Relaxed point defects in As3SbIn4 (Pmn21)

Each is one defect in a periodic cell, named by the atoms that it adds and removes. Nearby atoms may have rearranged, and its site needn't be the most stable one. Unless it was free, the lattice is the bulk crystal's, which may come from another functional.

As in place of one In atom (As19In23Sb6, charge -4), loosely relaxed in r2SCAN:
48
Lattice="0 7.5973 -7.2176 8.7764 0 -7.2176 -8.7764 -7.5973 -7.2176" pbc="T T T"
As 2.241 2.593 -18.037
Sb -0.064 -1.215 -17.884
In -2.361 -2.622 -17.087
In 0.052 1.488 -16.914
As -2.594 -2.895 -14.487
As 0.137 -6.264 -14.389
As -0.86 -1.154 -14.417
Sb 4.459 1.216 -14.419
As 6.617 5.058 -14.406
As 1.69 -2.256 -14.327
Sb -4.347 1.304 -14.346
As 0.22 1.328 -14.299
In 2.178 -4.758 -13.484
In -1.922 2.616 -13.545
In 2.261 2.719 -13.488
In 4.415 6.188 -13.46
In -4.511 -1.394 -13.432
In -2.03 -5.184 -13.348
Sb -0.035 -1.293 -11.417
As 4.389 -1.349 -10.89
As -2.114 2.532 -10.853
As 6.621 2.495 -10.861
As -6.54 -5.027 -10.773
As -4.404 -1.315 -10.758
As 2.29 2.513 -10.813
As 4.345 6.31 -10.797
As -2.177 -5.051 -10.707
In -4.368 -6.353 -9.956
In 0.067 1.197 -10.026
In 4.444 1.158 -10.037
In -4.356 1.282 -10.042
In -2.142 -2.47 -9.925
In 2.141 -2.448 -9.945
In -2.309 5.001 -9.862
In 2.254 4.971 -9.824
In -6.52 -2.554 -9.693
As 2.267 -2.456 -7.256
As 0.09 1.337 -7.31
As -2.091 -2.488 -7.249
Sb 4.431 1.224 -7.184
As 2.07 5.044 -7.182
In 0.076 -1.19 -6.459
In -4.516 -1.613 -6.404
In -2.04 2.532 -6.306
In -0.019 6.397 -6.284
In 2.157 2.577 -6.226
Sb 0.004 -1.262 -3.602
In 0.032 1.393 -2.61

Sb in place of one In atom (As36In47Sb13, charge +2), relaxed in r2SCAN:
96
Lattice="8.7764 7.5973 -7.2176 -8.7764 7.5973 -7.2176 0 15.1947 7.2176" pbc="T T T"
Sb 0.016 13.952 -10.826
Sb -0.044 21.555 -10.832
In -2.28 12.612 -9.867
In 2.282 12.596 -9.86
In -0.077 16.58 -9.834
In 0.026 24.254 -9.827
As -6.596 12.651 -7.254
Sb -4.385 8.843 -7.199
Sb 4.382 8.844 -7.223
As 0.002 8.906 -7.229
As 2.177 12.646 -7.208
As -2.181 12.651 -7.206
As 6.59 12.652 -7.205
Sb 4.406 16.436 -7.202
Sb -4.394 16.45 -7.205
As -0.021 16.502 -7.199
As -2.212 20.241 -7.194
As 2.169 20.266 -7.207
As -0.009 24.137 -7.196
In 0.002 13.959 -6.427
In -0.079 21.618 -6.439
In -0.004 29.164 -6.436
In -6.672 10.199 -6.322
In -2.096 10.179 -6.276
In 2.103 10.177 -6.261
In 6.659 10.18 -6.272
In -4.405 13.785 -6.322
In 4.378 13.778 -6.26
In 2.108 17.724 -6.268
In -2.117 17.781 -6.238
In -2.13 25.401 -6.246
In 2.099 25.402 -6.237
As -4.405 6.288 -3.608
Sb -0.012 6.341 -3.607
As 4.393 6.277 -3.61
As -6.586 10.13 -3.595
As -2.187 10.123 -3.618
As 2.202 10.142 -3.604
As 6.537 10.121 -3.613
As -4.387 13.864 -3.597
Sb -0.016 13.95 -3.608
As 4.394 13.882 -3.61
As -2.223 17.707 -3.592
As 2.202 17.741 -3.616
As 6.574 17.7 -3.596
As -6.576 17.763 -3.611
As -4.387 21.487 -3.6
Sb 0.001 21.518 -3.62
As 4.381 21.459 -3.616
As -2.209 25.336 -3.595
As 2.203 25.327 -3.593
In -4.325 8.805 -2.791
In 4.359 8.8 -2.817
In 4.375 16.412 -2.814
In -4.427 16.466 -2.773
In -4.393 24.021 -2.813
In 4.386 24.007 -2.828
In 2.28 4.998 -2.699
In 0.016 8.984 -2.651
Sb -6.522 12.61 -2.66
In 2.276 12.604 -2.652
In -2.296 20.19 -2.655
In 6.498 20.188 -2.655
In -0.006 24.184 -2.664
In -2.293 5.011 -2.65
In 6.436 12.545 -2.609
In -2.24 12.55 -2.613
In -0.001 16.594 -2.648
In -6.496 20.231 -2.644
In 2.282 20.199 -2.634
As -0.008 1.313 0.011
As 0 8.912 0.009
As -2.154 12.644 0.023
As 2.178 12.656 0
Sb -4.391 16.474 0.029
As 0.002 16.516 0
Sb 4.383 16.451 0.004
As -6.597 20.255 0.006
As -2.182 20.257 -0.003
As 2.18 20.253 0.013
As 6.591 20.257 -0.002
In 0.013 6.365 0.713
In 0.02 13.992 0.798
In -0.003 21.573 0.782
In -2.096 10.182 0.975
In 2.1 10.199 0.951
In -4.321 13.834 0.954
In 4.363 13.812 0.97
In -2.086 17.802 0.966
In 2.102 17.787 0.963
In -4.388 21.385 0.955
In 4.389 21.396 0.955
Sb -0.009 13.948 3.618
As -2.216 17.738 3.617
As 2.198 17.719 3.616
In -0.011 16.599 4.569

One As vacancy (As35In48Sb12, charge +3), relaxed in r2SCAN:
95
Lattice="8.7764 7.5973 -7.2176 -8.7764 7.5973 -7.2176 0 15.1947 7.2176" pbc="T T T"
Sb 0.003 13.943 -10.798
Sb -0.002 21.543 -10.791
In -2.294 12.586 -9.86
In 2.302 12.586 -9.856
In -0.003 16.617 -9.885
In 0 24.197 -9.872
Sb -4.384 8.805 -7.256
Sb 4.409 8.798 -7.267
As -6.615 12.743 -7.257
As 6.626 12.742 -7.253
As 0.013 8.901 -7.24
As -2.175 12.644 -7.219
As 2.192 12.641 -7.217
Sb -4.384 16.473 -7.209
As 0.006 16.487 -7.244
Sb 4.393 16.468 -7.206
As -2.17 20.255 -7.185
As 2.183 20.257 -7.187
As 0.012 24.105 -7.227
In 0.01 13.954 -6.432
In 0.008 21.583 -6.426
In -2.079 10.184 -6.274
In 2.11 10.178 -6.277
In -4.349 13.837 -6.272
In 4.363 13.835 -6.261
In -2.081 17.782 -6.263
In 2.093 17.784 -6.265
In -2.121 25.307 -6.273
In 2.148 25.308 -6.279
In 0.008 28.577 -6.296
In -6.23 10.49 -6.073
In 6.244 10.485 -6.074
As -4.397 6.29 -3.59
As 4.398 6.285 -3.593
Sb 0.001 6.37 -3.637
As -2.202 10.143 -3.626
As 2.2 10.143 -3.628
As -4.383 13.878 -3.624
Sb 0.002 13.939 -3.614
As 4.382 13.878 -3.618
As -6.573 17.711 -3.623
As -2.193 17.729 -3.613
As 2.196 17.73 -3.614
As 6.574 17.708 -3.628
As -4.374 21.473 -3.627
Sb 0.003 21.545 -3.614
As 4.376 21.469 -3.632
As -2.198 25.333 -3.622
As 2.201 25.334 -3.624
As -6.537 10.167 -3.524
As 6.531 10.163 -3.521
In -4.376 16.415 -2.865
In 4.378 16.417 -2.861
In -4.362 23.997 -2.868
In 4.364 23.994 -2.883
In -4.339 8.813 -2.794
In 4.33 8.808 -2.797
In -2.264 5.047 -2.69
In 2.266 5.04 -2.697
In 0 9.013 -2.675
In -2.277 12.607 -2.672
In 2.28 12.604 -2.665
In 0.002 16.583 -2.652
In -6.441 20.165 -2.702
In -2.269 20.198 -2.683
In 2.273 20.197 -2.681
In 6.447 20.162 -2.709
In 0.002 24.185 -2.673
In -6.482 12.667 -2.604
In 6.481 12.662 -2.6
As 0.005 8.929 -0.025
As -2.177 12.645 -0.019
As 2.19 12.646 -0.012
Sb -4.366 16.406 -0.043
Sb 4.393 16.407 -0.041
As 0.01 16.51 0.013
As -6.503 20.19 -0.042
As 6.521 20.185 -0.046
As -2.179 20.274 -0.03
As 2.193 20.268 -0.026
In 0.005 13.952 0.738
In 0.008 21.565 0.76
In 0.006 6.45 0.85
In -2.089 10.194 0.942
In 2.098 10.193 0.948
In -4.373 13.774 0.938
In 4.387 13.777 0.944
In -2.124 17.805 0.874
In 2.147 17.797 0.877
In -4.354 21.379 0.999
In 4.37 21.373 0.995
Sb 0.002 13.836 3.598
As -2.272 17.78 3.555
As 2.27 17.774 3.562
In -0.004 16.575 3.903
